Relaxed point defects in NaGe2N3 (Cmc21)

Each is one defect in a periodic cell, named by the atoms that it adds and removes. Nearby atoms may have rearranged, and its site needn't be the most stable one. Unless it was free, the lattice is the bulk crystal's, which may come from another functional.

One interstitial N atom (Ge24N37Na12, charge -2, atomic moments summing to 0.8 μB), loosely relaxed in r2SCAN:
73
Lattice="-9.8733 0 0 -4.9366 8.6671 0 0 0 -10.2494" pbc="T T T"
N -1.328 1.135 -9.913
N -7.923 4.928 -8.455
N -11.972 5.016 -8.493
N -6.997 7.806 -8.455
N -12.784 7.913 -8.463
N -6.963 2.1 -8.438
N -3.082 2.154 -8.347
N -5.013 4.493 -8.087
N -9.892 7.251 -8.146
Na -4.956 6.761 -7.966
Na -4.955 0.887 -7.911
Ge -1.663 0.949 -7.946
N -9.831 1.637 -7.806
Na -9.967 3.887 -7.84
Ge -8.231 6.642 -7.757
Ge -11.552 6.687 -7.753
Ge -8.207 0.919 -7.688
Ge -6.63 3.793 -7.72
Ge -3.366 3.836 -7.732
N -2.056 0.747 -6.018
N -7.778 0.738 -5.871
N -6.994 3.633 -5.882
N -2.937 3.711 -5.91
N -11.884 6.549 -5.908
N -7.846 6.496 -5.933
N -4.921 1.363 -5.558
N -4.907 7.134 -5.62
N -9.888 4.24 -5.489
Na -9.887 1.905 -5.375
Ge -3.244 1.97 -5.266
Na -4.969 4.838 -5.333
Na -9.84 7.724 -5.333
Ge -6.588 7.745 -5.302
Ge -11.547 4.866 -5.161
Ge -13.141 7.734 -5.175
Ge -6.564 1.959 -5.149
Ge -8.224 4.848 -5.142
N -2.796 2.161 -3.47
N -6.922 7.829 -3.49
N -6.945 2.083 -3.322
N -11.937 5.026 -3.34
N -7.824 4.988 -3.324
N -12.766 7.866 -3.339
N -4.933 4.367 -2.973
N -9.839 7.274 -3
N -9.859 1.493 -2.945
Na -9.907 3.82 -2.804
Na -4.943 6.688 -2.776
Ge -1.67 0.847 -2.72
Na -4.796 0.936 -2.677
Ge -8.191 0.879 -2.597
Ge -6.597 3.774 -2.588
Ge -3.26 3.76 -2.622
Ge -11.497 6.688 -2.597
Ge -8.153 6.716 -2.587
N -2.701 0.383 -1.273
N -7.736 0.736 -0.789
N -7.024 3.597 -0.772
N -2.862 3.624 -0.802
N -7.688 6.479 -0.797
N -11.891 6.561 -0.771
N -9.868 4.37 -0.495
N -4.919 7.129 -0.454
N -4.874 1.42 -0.337
Na -9.738 7.751 -0.268
Na -9.429 2.197 -0.183
Na -4.947 4.803 -0.222
Ge -11.537 4.863 -0.067
Ge -8.196 4.886 -0.059
Ge -13.154 7.755 -0.059
Ge -6.544 7.917 -0.075
Ge -3.099 1.897 -0.024
Ge -6.519 1.956 -0.009

One interstitial Na atom (Ge24N36Na13, charge +1), loosely relaxed in r2SCAN:
73
Lattice="-9.8733 0 0 -4.9366 8.6671 0 0 0 -10.2494" pbc="T T T"
N -7.026 2.12 -8.5
N -2.884 2.108 -8.464
N -7.762 5.035 -8.55
N -7 7.833 -8.53
N -12.777 7.855 -8.482
N -11.86 4.926 -8.448
Na -9.627 3.846 -8.341
N -9.895 1.459 -8.185
N -4.971 4.408 -8.187
N -9.884 7.265 -8.149
Na -4.97 0.923 -7.957
Na -4.961 6.704 -7.949
Ge -1.685 0.792 -7.81
Ge -8.228 0.873 -7.767
Ge -6.609 3.79 -7.768
Ge -3.357 3.806 -7.764
Ge -11.531 6.654 -7.751
Ge -8.235 6.657 -7.768
Na -10.934 2.987 -6.896
N -7.832 0.764 -5.94
N -1.994 0.818 -5.938
N -7.001 3.659 -5.943
N -2.941 3.694 -5.905
N -11.917 6.561 -5.918
N -7.841 6.561 -5.939
N -4.943 1.377 -5.617
N -4.941 7.165 -5.601
N -9.893 4.274 -5.532
Na -9.881 7.738 -5.371
Na -4.969 4.855 -5.343
Ge -6.595 1.975 -5.212
Ge -3.306 1.98 -5.188
Ge -8.219 4.879 -5.196
Ge -13.159 7.756 -5.194
Ge -6.593 7.771 -5.207
Na -9.716 1.87 -5.112
Ge -11.561 4.92 -5.136
N -6.998 2.107 -3.387
N -2.9 2.114 -3.366
N -7.831 5.008 -3.376
N -12.786 7.883 -3.359
N -6.982 7.905 -3.384
N -11.923 5.008 -3.324
N -4.939 4.396 -3.018
N -9.888 7.295 -3.032
N -9.877 1.524 -2.895
Na -4.955 0.938 -2.778
Na -9.881 3.85 -2.77
Na -4.955 6.71 -2.805
Ge -6.595 3.787 -2.656
Ge -8.226 6.697 -2.668
Ge -8.21 0.891 -2.611
Ge -1.673 0.906 -2.618
Ge -3.291 3.789 -2.618
Ge -11.536 6.696 -2.612
N -7.828 6.558 -0.85
N -7.803 0.748 -0.797
N -2.068 0.758 -0.794
N -6.976 3.645 -0.833
N -2.891 3.652 -0.792
N -11.903 6.54 -0.781
N -4.928 7.144 -0.464
N -4.937 1.37 -0.422
N -9.852 4.256 -0.428
Na -9.87 1.905 -0.32
Na -4.94 4.833 -0.278
Na -9.856 7.724 -0.239
Ge -6.595 1.977 -0.07
Ge -3.283 1.977 -0.052
Ge -11.523 4.855 -0.068
Ge -8.178 4.886 -0.132
Ge -13.148 7.743 -0.065
Ge -6.588 7.739 -0.109

One interstitial Ge atom (Ge25N36Na12, charge +4), loosely relaxed in r2SCAN:
73
Lattice="-9.8733 0 0 -4.9366 8.6671 0 0 0 -10.2494" pbc="T T T"
Ge -6.52 2.026 -10.235
Ge -8.222 4.842 -10.182
Ge -13.03 7.663 -10.217
Ge -6.75 7.655 -10.196
N -9.896 1.331 -8.576
N -6.956 2.108 -8.431
N -2.954 2.099 -8.443
N -11.917 4.963 -8.447
N -7.872 4.969 -8.382
N -12.779 7.826 -8.416
N -6.998 7.812 -8.39
N -4.964 4.407 -8.2
N -9.886 7.265 -8.166
Na -9.908 3.7 -7.916
Ge -8.197 0.886 -7.798
Na -4.961 0.879 -7.821
Ge -1.719 0.878 -7.791
Na -4.953 6.686 -7.776
Ge -6.585 3.803 -7.691
Ge -3.33 3.803 -7.734
Ge -11.502 6.634 -7.718
Ge -8.284 6.639 -7.66
N -7.955 0.801 -5.94
N -1.986 0.79 -5.939
N -6.971 3.661 -5.868
N -2.975 3.656 -5.914
N -11.916 6.549 -5.909
N -7.908 6.529 -5.838
N -4.97 1.315 -5.468
N -9.925 4.165 -5.49
N -4.974 7.135 -5.482
Na -4.953 4.838 -5.279
Na -9.91 7.692 -5.256
Na -9.905 1.883 -5.172
Ge -6.632 1.966 -5.186
Ge -3.305 1.968 -5.209
Ge -11.593 4.85 -5.22
Ge -13.18 7.736 -5.22
Ge -6.639 7.736 -5.183
Ge -8.261 4.817 -5.149
N -2.826 2.137 -3.38
N -12.035 5.037 -3.406
N -12.767 7.864 -3.373
N -7.08 2.13 -3.337
N -7.915 4.909 -3.283
N -7.029 7.868 -3.334
Na -10.225 3.867 -3.046
Na -4.954 0.933 -2.86
N -4.919 4.46 -2.946
N -9.898 7.273 -2.912
Na -4.949 6.772 -2.812
Ge -8.109 0.785 -2.57
Ge -1.808 0.841 -2.558
Ge -6.523 3.82 -2.6
Ge -3.287 3.794 -2.602
Ge -11.549 6.635 -2.63
Ge -8.256 6.62 -2.609
N -9.905 1.362 -2.309
Na -8.764 3.112 -1.815
N -2.9 3.636 -0.782
N -11.965 6.454 -0.8
N -7.832 6.471 -0.775
N -7.863 0.797 -0.664
N -2.049 0.771 -0.657
N -6.929 3.687 -0.732
N -4.944 1.34 -0.498
N -9.87 4.197 -0.377
N -4.955 7.72 -0.434
Ge -9.925 0.999 -0.301
Na -4.905 4.915 -0.253
Na -9.89 7.69 -0.253
Ge -3.351 2.014 -0.005
Ge -11.529 4.79 -0.006

One interstitial Ge atom (Ge25N36Na12, charge +2), loosely relaxed in r2SCAN:
73
Lattice="-9.8733 0 0 -4.9366 8.6671 0 0 0 -10.2494" pbc="T T T"
Ge -8.193 4.902 -10.206
Ge -9.992 1.762 -10.12
N -7.029 2.105 -8.467
N -2.899 2.098 -8.459
N -12.785 7.864 -8.46
N -11.939 4.976 -8.446
N -7.857 4.98 -8.393
N -7 7.838 -8.424
N -9.926 1.398 -8.179
N -4.967 4.358 -8.13
N -9.89 7.277 -8.11
Na -4.973 0.921 -7.857
Na -4.949 6.669 -7.882
Na -9.905 3.822 -7.833
Ge -1.762 0.84 -7.685
Ge -8.188 0.86 -7.717
Ge -6.61 3.772 -7.695
Ge -3.316 3.774 -7.72
Ge -11.538 6.663 -7.736
Ge -8.256 6.66 -7.674
N -2.067 0.744 -5.868
N -7.883 0.759 -5.893
N -7.011 3.633 -5.872
N -2.938 3.626 -5.902
N -11.948 6.539 -5.925
N -7.882 6.524 -5.846
N -4.979 7.123 -5.551
N -4.969 1.339 -5.504
N -9.926 4.222 -5.508
Na -9.903 1.892 -5.328
Na -4.957 4.815 -5.336
Na -9.913 7.694 -5.304
Ge -11.601 4.866 -5.209
Ge -13.195 7.715 -5.192
Ge -6.623 1.958 -5.137
Ge -3.315 1.957 -5.141
Ge -8.257 4.832 -5.141
Ge -6.625 7.717 -5.132
N -12.023 5.017 -3.385
N -12.768 7.818 -3.372
N -7.021 2.091 -3.303
N -2.873 2.091 -3.317
N -7.914 4.902 -3.275
N -6.998 7.843 -3.296
Na -10.185 3.832 -3.154
N -9.867 1.429 -3.01
N -4.924 4.396 -3.002
N -9.889 7.238 -2.972
Na -4.946 0.888 -2.79
Na -4.941 6.691 -2.775
Ge -8.202 0.769 -2.637
Ge -1.657 0.857 -2.59
Ge -6.535 3.788 -2.6
Ge -3.289 3.77 -2.595
Ge -11.541 6.635 -2.606
Ge -8.243 6.629 -2.582
Na -8.839 3.036 -1.797
N -7.807 0.729 -0.783
N -2.886 3.633 -0.772
N -11.938 6.516 -0.78
N -2.001 0.775 -0.702
N -6.96 3.664 -0.74
N -7.845 6.541 -0.75
N -4.939 1.337 -0.441
N -9.877 4.321 -0.377
N -4.948 7.173 -0.422
Na -4.915 4.849 -0.202
Na -9.899 7.696 -0.206
Ge -6.572 1.963 -0.028
Ge -3.317 1.975 -0.026
Ge -11.563 4.861 -0.017
Ge -13.15 7.715 -0.035
Ge -6.614 7.702 0.001

One interstitial Ge atom (Ge25N36Na12, charge +3, atomic moments summing to 0.7 μB), loosely relaxed in r2SCAN:
73
Lattice="-9.8733 0 0 -4.9366 8.6671 0 0 0 -10.2494" pbc="T T T"
Ge -8.21 4.871 -10.192
Ge -13.032 7.733 -10.248
Ge -6.743 7.717 -10.216
N -6.99 2.099 -8.443
N -2.923 2.095 -8.445
N -11.922 4.955 -8.44
N -7.869 4.962 -8.385
N -12.766 7.834 -8.433
N -7.015 7.819 -8.401
N -9.906 1.315 -8.322
N -4.964 4.393 -8.192
N -9.887 7.253 -8.165
Na -4.961 0.881 -7.862
Na -9.907 3.713 -7.908
Na -4.953 6.69 -7.796
Ge -8.174 0.861 -7.728
Ge -1.752 0.855 -7.709
Ge -6.591 3.783 -7.694
Ge -3.328 3.784 -7.724
Ge -11.508 6.63 -7.72
Ge -8.281 6.633 -7.66
N -7.905 0.769 -5.898
N -2.03 0.763 -5.885
N -6.977 3.643 -5.87
N -2.97 3.64 -5.902
N -11.923 6.536 -5.913
N -7.898 6.524 -5.839
N -4.966 1.318 -5.513
N -9.922 4.193 -5.54
N -4.975 7.123 -5.514
Na -9.895 1.886 -5.259
Na -4.958 4.828 -5.266
Ge -6.615 1.957 -5.154
Ge -3.317 1.958 -5.167
Ge -11.59 4.844 -5.22
Ge -8.259 4.814 -5.156
Ge -13.183 7.714 -5.197
Na -9.911 7.692 -5.243
Ge -6.631 7.721 -5.147
N -12.014 5.005 -3.398
N -12.755 7.828 -3.372
N -7.012 2.1 -3.312
N -2.89 2.109 -3.336
N -7.925 4.896 -3.29
N -7.024 7.852 -3.314
Na -10.158 3.839 -3.115
N -9.878 1.426 -2.925
N -4.937 4.47 -2.912
N -9.895 7.26 -2.889
Na -4.946 0.908 -2.785
Na -4.949 6.787 -2.771
Ge -8.181 0.781 -2.651
Ge -1.702 0.863 -2.612
Ge -6.551 3.8 -2.595
Ge -3.298 3.785 -2.596
Ge -11.548 6.616 -2.623
Ge -8.245 6.611 -2.606
Na -8.853 2.978 -1.686
N -2.911 3.647 -0.769
N -12.026 6.458 -0.808
N -7.768 6.477 -0.785
N -7.814 0.795 -0.75
N -2.048 0.798 -0.706
N -6.954 3.676 -0.73
N -4.936 1.32 -0.434
N -9.877 4.359 -0.442
N -4.954 7.863 -0.41
Na -4.922 4.904 -0.257
Na -9.893 7.648 -0.264
Ge -9.949 1.166 -0.045
Ge -6.534 2.006 -0.002
Ge -3.335 2.01 -0.013
Ge -11.554 4.819 -0.006

N in place of one Na atom (Ge24N37Na11, charge +2), loosely relaxed in r2SCAN:
72
Lattice="-9.8733 0 0 -4.9366 8.6671 0 0 0 -10.2494" pbc="T T T"
N -6.986 2.096 -8.513
N -2.871 2.094 -8.517
N -11.895 4.989 -8.483
N -7.84 4.98 -8.476
N -12.746 7.899 -8.521
N -6.975 7.879 -8.506
N -9.874 1.468 -8.193
N -4.923 4.402 -8.151
N -9.861 7.273 -8.118
Na -4.927 0.923 -7.962
Na -4.917 6.718 -7.964
Na -9.878 3.749 -7.945
Ge -8.234 0.9 -7.751
Ge -6.572 3.776 -7.814
Ge -3.275 3.771 -7.807
Ge -11.522 6.679 -7.779
Ge -8.208 6.663 -7.765
Ge -1.637 0.889 -7.745
N -7.8 0.712 -5.952
N -2.111 0.672 -5.959
N -6.957 3.594 -5.981
N -2.873 3.592 -5.974
N -7.886 6.443 -5.901
N -11.86 6.485 -5.92
N -4.926 1.346 -5.632
N -4.935 7.06 -5.584
Na -4.911 4.758 -5.413
Na -9.853 7.727 -5.412
Ge -6.572 1.921 -5.253
Ge -3.279 1.921 -5.228
Ge -11.664 4.801 -5.157
Ge -13.169 7.732 -5.235
Ge -6.582 7.709 -5.229
Ge -8.026 4.765 -5.109
N -9.845 3.72 -4.963
N -10.343 2.69 -4.319
N -9.902 1.795 -3.427
N -3.017 2.106 -3.37
N -6.907 2.178 -3.42
N -11.949 5.026 -3.358
N -12.808 7.944 -3.394
N -6.929 7.912 -3.39
N -7.766 5.034 -3.32
N -9.871 7.239 -3.069
N -4.918 4.439 -3.039
Na -4.963 0.901 -2.825
Na -4.925 6.706 -2.821
Ge -1.772 0.947 -2.708
Ge -8.093 0.992 -2.727
Ge -6.532 3.822 -2.594
Ge -3.304 3.802 -2.613
Na -9.847 4.192 -2.572
Ge -11.55 6.727 -2.64
Ge -8.193 6.733 -2.624
N -7.892 0.83 -0.885
N -1.969 0.812 -0.865
N -6.968 3.674 -0.795
N -2.88 3.669 -0.807
N -11.909 6.577 -0.818
N -7.827 6.577 -0.805
N -4.931 1.37 -0.493
N -4.925 7.158 -0.494
N -9.864 4.273 -0.368
Na -9.87 1.98 -0.162
Na -4.914 4.849 -0.23
Na -9.856 7.719 -0.205
Ge -6.588 1.984 -0.085
Ge -3.27 1.981 -0.091
Ge -11.53 4.89 -0.061
Ge -8.201 4.89 -0.054
Ge -13.163 7.781 -0.1
Ge -6.564 7.769 -0.085

N in place of one Na atom (Ge24N37Na11, charge +4), loosely relaxed in r2SCAN:
72
Lattice="-9.8733 0 0 -4.9366 8.6671 0 0 0 -10.2494" pbc="T T T"
N -6.961 2.113 -8.511
N -2.913 2.115 -8.51
N -11.87 5.007 -8.497
N -7.874 5.008 -8.495
N -12.78 7.916 -8.505
N -6.965 7.915 -8.504
N -9.874 1.516 -8.22
N -4.937 4.463 -8.081
N -9.873 7.329 -8.079
Na -4.94 0.963 -7.903
Na -9.875 3.776 -7.875
Ge -6.597 3.808 -7.857
Ge -3.276 3.81 -7.856
Na -4.938 6.771 -7.908
Ge -8.243 0.938 -7.774
Ge -1.632 0.938 -7.776
Ge -11.535 6.714 -7.817
Ge -8.211 6.713 -7.816
N -7.822 0.783 -5.961
N -2.054 0.78 -5.963
N -7.043 3.624 -6.014
N -2.829 3.625 -6.014
N -11.921 6.598 -5.953
N -7.82 6.598 -5.953
N -4.936 1.422 -5.566
Na -4.933 4.749 -5.525
N -4.935 7.098 -5.517
Na -9.869 7.759 -5.432
Ge -6.607 1.963 -5.232
Ge -3.265 1.962 -5.233
Ge -13.191 7.834 -5.22
Ge -6.553 7.834 -5.22
Ge -12.014 5.011 -5.142
Ge -7.724 5.013 -5.14
N -9.885 2.933 -5.029
N -9.876 2.146 -4.202
N -7.013 2.175 -3.41
N -2.854 2.176 -3.411
N -11.936 5.014 -3.352
N -12.762 7.885 -3.386
N -6.988 7.887 -3.388
N -7.8 5.016 -3.349
N -9.871 1.372 -3.24
N -4.933 4.373 -3.138
N -9.873 7.266 -3.096
Na -4.939 0.952 -2.896
Na -4.938 6.687 -2.841
Na -9.87 4.07 -2.723
Ge -7.966 0.854 -2.618
Ge -1.908 0.853 -2.615
Ge -6.542 3.797 -2.585
Ge -3.324 3.795 -2.583
Ge -11.508 6.718 -2.606
Ge -8.237 6.718 -2.605
N -7.869 0.808 -0.814
N -2.004 0.805 -0.812
N -6.961 3.688 -0.789
N -2.911 3.688 -0.787
N -11.9 6.579 -0.8
N -7.847 6.582 -0.799
N -4.936 1.399 -0.555
N -9.87 4.272 -0.493
N -4.936 7.177 -0.533
Na -9.871 1.986 -0.196
Na -4.933 4.892 -0.188
Na -9.871 7.766 -0.183
Ge -6.573 1.995 -0.077
Ge -3.3 1.993 -0.076
Ge -11.512 4.887 -0.079
Ge -8.23 4.888 -0.078
Ge -13.176 7.759 -0.073
Ge -6.569 7.758 -0.069

N in place of one Na atom (Ge24N37Na11, charge -2), loosely relaxed in r2SCAN:
72
Lattice="-9.8733 0 0 -4.9366 8.6671 0 0 0 -10.2494" pbc="T T T"
N -6.978 2.151 -8.5
N -2.916 2.15 -8.49
N -11.905 5.017 -8.469
N -7.862 5.019 -8.468
N -12.782 7.912 -8.515
N -6.98 7.921 -8.505
N -9.877 1.489 -8.26
N -4.949 4.441 -8.293
N -9.881 7.299 -8.141
Na -4.95 6.754 -7.915
Ge -8.223 0.934 -7.781
Na -4.959 0.943 -7.83
Ge -1.657 0.947 -7.767
Na -9.891 3.825 -7.791
Ge -6.566 3.832 -7.762
Ge -3.33 3.835 -7.758
Ge -11.554 6.721 -7.74
Ge -8.208 6.725 -7.74
N -7.625 0.713 -6.052
N -2.185 0.767 -6.012
N -6.805 3.701 -5.928
N -3.103 3.716 -5.925
N -11.993 6.567 -5.945
N -7.756 6.582 -5.946
N -9.813 2.813 -5.634
N -4.938 7.247 -5.574
N -4.933 1.295 -5.445
Ge -11.47 4.833 -5.272
Ge -8.294 4.847 -5.279
Na -4.953 4.959 -5.273
Na -9.88 7.662 -5.348
Ge -6.57 2.004 -5.215
Ge -3.304 2.018 -5.211
Ge -13.145 7.827 -5.226
Ge -6.601 7.842 -5.219
N -9.698 1.83 -5.082
N -7.016 2.162 -3.384
N -2.872 2.175 -3.38
N -11.965 5.065 -3.386
N -7.815 5.056 -3.391
N -12.781 7.962 -3.38
N -6.987 7.958 -3.377
N -9.884 7.328 -2.97
Na -9.893 3.866 -2.859
N -4.951 4.446 -2.948
Na -4.946 0.985 -2.848
Na -4.949 6.788 -2.835
Ge -8.226 0.959 -2.607
Ge -1.678 0.96 -2.602
N -9.89 1.596 -2.58
Ge -6.625 3.839 -2.644
Ge -3.274 3.847 -2.638
Ge -11.556 6.716 -2.649
Ge -8.213 6.712 -2.649
N -7.762 0.773 -0.803
N -2.139 0.772 -0.797
N -7.017 3.686 -0.81
N -2.884 3.688 -0.804
N -11.938 6.571 -0.809
N -7.829 6.57 -0.808
N -4.947 1.431 -0.481
N -9.885 4.322 -0.469
N -4.95 7.202 -0.484
Na -9.88 1.991 -0.264
Na -4.945 4.879 -0.342
Na -9.879 7.772 -0.268
Ge -6.594 2.021 -0.069
Ge -3.303 2.021 -0.061
Ge -11.538 4.901 -0.057
Ge -8.232 4.9 -0.058
Ge -13.163 7.788 -0.082
Ge -6.607 7.791 -0.076

N in place of one Na atom (Ge24N37Na11, charge +1, atomic moments summing to 0.7 μB), loosely relaxed in r2SCAN:
72
Lattice="-9.8733 0 0 -4.9366 8.6671 0 0 0 -10.2494" pbc="T T T"
N -6.988 2.093 -8.512
N -2.872 2.093 -8.518
N -11.88 4.98 -8.474
N -7.856 4.973 -8.473
N -12.749 7.893 -8.514
N -6.974 7.872 -8.512
N -9.875 1.458 -8.2
N -4.926 4.394 -8.151
N -9.862 7.277 -8.126
Na -4.924 6.709 -7.964
Na -4.925 0.923 -7.949
Na -9.877 3.721 -7.812
Ge -6.581 3.774 -7.797
Ge -3.273 3.769 -7.793
Ge -11.519 6.676 -7.767
Ge -8.209 6.665 -7.758
Ge -8.232 0.895 -7.743
Ge -1.642 0.881 -7.747
N -2.17 0.628 -5.991
N -7.778 0.693 -5.952
N -6.965 3.603 -5.967
N -2.869 3.603 -5.966
N -7.886 6.438 -5.9
N -11.847 6.47 -5.91
N -4.923 1.37 -5.616
N -4.931 7.064 -5.59
Na -4.914 4.76 -5.393
Na -9.846 7.748 -5.4
Ge -6.577 1.932 -5.239
Ge -3.257 1.929 -5.225
Ge -13.156 7.715 -5.223
Ge -6.586 7.701 -5.221
Ge -11.596 4.777 -5.137
Ge -8.103 4.755 -5.11
N -9.849 3.843 -5.033
N -10.276 2.544 -4.558
N -2.989 2.12 -3.373
N -6.929 2.17 -3.409
N -12.809 7.945 -3.385
N -6.926 7.931 -3.383
N -9.887 1.825 -3.303
N -11.956 5.038 -3.346
N -7.759 5.047 -3.325
N -9.87 7.271 -3.052
N -4.924 4.431 -3.02
Na -4.961 0.926 -2.823
Na -4.931 6.703 -2.818
Ge -8.17 1.007 -2.736
Ge -1.704 0.984 -2.72
Na -9.86 4.09 -2.656
Ge -6.55 3.821 -2.601
Ge -3.297 3.807 -2.615
Ge -11.547 6.733 -2.635
Ge -8.193 6.736 -2.629
N -7.898 0.826 -0.885
N -1.968 0.812 -0.873
N -6.969 3.676 -0.791
N -2.883 3.672 -0.801
N -11.91 6.58 -0.809
N -7.826 6.58 -0.806
N -4.932 1.373 -0.485
N -4.927 7.158 -0.488
N -9.866 4.295 -0.419
Na -9.869 2.011 -0.179
Na -4.917 4.852 -0.235
Na -9.857 7.725 -0.212
Ge -6.597 1.981 -0.091
Ge -3.265 1.979 -0.095
Ge -11.526 4.891 -0.059
Ge -8.208 4.891 -0.058
Ge -13.162 7.788 -0.098
Ge -6.569 7.777 -0.092

N in place of one Na atom (Ge24N37Na11, charge +3, atomic moments summing to 0.6 μB), loosely relaxed in r2SCAN:
72
Lattice="-9.8733 0 0 -4.9366 8.6671 0 0 0 -10.2494" pbc="T T T"
N -6.973 2.134 -8.5
N -2.898 2.135 -8.499
N -11.878 5.02 -8.5
N -7.864 5.021 -8.502
N -12.78 7.92 -8.508
N -6.962 7.92 -8.509
N -9.873 1.519 -8.205
N -4.937 4.46 -8.081
N -9.872 7.343 -8.118
Na -4.938 0.983 -7.902
Na -9.874 3.789 -7.851
Na -4.936 6.771 -7.903
Ge -8.237 0.937 -7.765
Ge -1.635 0.937 -7.766
Ge -6.602 3.827 -7.817
Ge -3.272 3.827 -7.818
Ge -11.528 6.725 -7.809
Ge -8.215 6.725 -7.811
N -7.773 0.761 -5.966
N -2.104 0.76 -5.968
N -7.068 3.66 -5.984
N -2.811 3.666 -5.985
N -11.923 6.594 -5.964
N -7.813 6.592 -5.968
N -4.935 1.469 -5.567
Na -4.941 4.804 -5.455
N -4.933 7.14 -5.526
Na -9.865 7.788 -5.439
Ge -6.613 1.997 -5.237
Ge -3.26 1.999 -5.238
N -9.915 2.618 -5.16
Ge -11.703 4.97 -5.192
Ge -8.046 4.97 -5.194
Ge -13.167 7.809 -5.226
Ge -6.574 7.809 -5.227
N -9.873 1.989 -4.212
N -7.019 2.174 -3.406
N -2.843 2.176 -3.407
N -11.905 5.015 -3.373
N -7.831 5.015 -3.375
N -12.754 7.888 -3.385
N -6.991 7.888 -3.387
N -9.866 1.374 -3.124
N -4.934 4.392 -3.106
N -9.871 7.311 -3.076
Na -4.936 0.986 -2.884
Na -4.936 6.71 -2.855
Na -9.87 3.968 -2.717
Ge -7.96 0.852 -2.6
Ge -1.91 0.85 -2.601
Ge -6.565 3.823 -2.61
Ge -3.303 3.823 -2.61
Ge -11.5 6.705 -2.619
Ge -8.242 6.702 -2.62
N -7.851 0.814 -0.796
N -2.021 0.812 -0.797
N -6.971 3.693 -0.805
N -2.903 3.694 -0.804
N -11.904 6.58 -0.809
N -7.844 6.583 -0.809
N -4.935 1.414 -0.532
N -9.872 4.275 -0.491
N -4.936 7.186 -0.536
Na -9.872 1.982 -0.188
Na -4.936 4.885 -0.208
Na -9.872 7.772 -0.209
Ge -6.571 2.018 -0.062
Ge -3.3 2.018 -0.063
Ge -11.514 4.893 -0.079
Ge -8.231 4.893 -0.081
Ge -13.172 7.761 -0.074
Ge -6.573 7.76 -0.073

N in place of one Na atom (Ge24N37Na11, charge -1, atomic moments summing to 0.8 μB), loosely relaxed in r2SCAN:
72
Lattice="-9.8733 0 0 -4.9366 8.6671 0 0 0 -10.2494" pbc="T T T"
N -6.992 2.157 -8.493
N -2.894 2.156 -8.487
N -11.896 5.024 -8.472
N -7.859 5.028 -8.476
N -12.773 7.907 -8.506
N -6.983 7.911 -8.504
N -9.878 1.448 -8.272
N -4.943 4.438 -8.173
N -9.878 7.324 -8.131
Na -4.948 0.978 -7.86
Na -9.879 3.781 -7.942
Na -4.944 6.76 -7.928
Ge -8.222 0.923 -7.775
Ge -1.659 0.927 -7.767
Ge -6.595 3.835 -7.749
Ge -3.291 3.835 -7.747
Ge -11.539 6.725 -7.747
Ge -8.215 6.726 -7.749
N -7.646 0.712 -6.027
N -2.205 0.731 -6.007
N -6.954 3.711 -5.921
N -2.937 3.719 -5.917
N -11.948 6.577 -5.934
N -7.797 6.579 -5.938
N -9.883 2.754 -5.75
N -4.936 7.21 -5.58
N -4.936 1.427 -5.511
Na -9.873 7.776 -5.381
Na -4.944 4.896 -5.341
N -9.778 1.792 -5.177
Ge -6.605 2.021 -5.202
Ge -3.271 2.025 -5.2
Ge -11.447 4.903 -5.21
Ge -8.319 4.905 -5.223
Ge -13.15 7.811 -5.212
Ge -6.596 7.813 -5.21
N -7.022 2.158 -3.375
N -2.871 2.164 -3.37
N -11.934 5.058 -3.367
N -7.842 5.052 -3.374
N -12.786 7.948 -3.372
N -6.974 7.943 -3.372
N -4.949 4.433 -2.993
N -9.881 7.35 -3.001
Na -4.951 1.01 -2.828
Na -9.888 3.862 -2.782
Na -4.942 6.759 -2.826
Ge -8.227 0.948 -2.602
Ge -1.67 0.947 -2.601
N -9.887 1.595 -2.642
Ge -6.619 3.836 -2.644
Ge -3.279 3.838 -2.635
Ge -11.542 6.734 -2.639
Ge -8.221 6.729 -2.641
N -7.769 0.774 -0.797
N -2.126 0.772 -0.795
N -7.003 3.692 -0.81
N -2.893 3.696 -0.803
N -11.923 6.578 -0.806
N -7.837 6.576 -0.808
N -4.945 1.439 -0.463
N -4.944 7.182 -0.472
N -9.882 4.299 -0.434
Na -9.883 1.962 -0.285
Na -4.95 4.859 -0.272
Na -9.876 7.786 -0.253
Ge -6.598 2.021 -0.062
Ge -3.293 2.021 -0.058
Ge -11.536 4.904 -0.063
Ge -8.228 4.902 -0.066
Ge -13.161 7.784 -0.075
Ge -6.601 7.785 -0.074
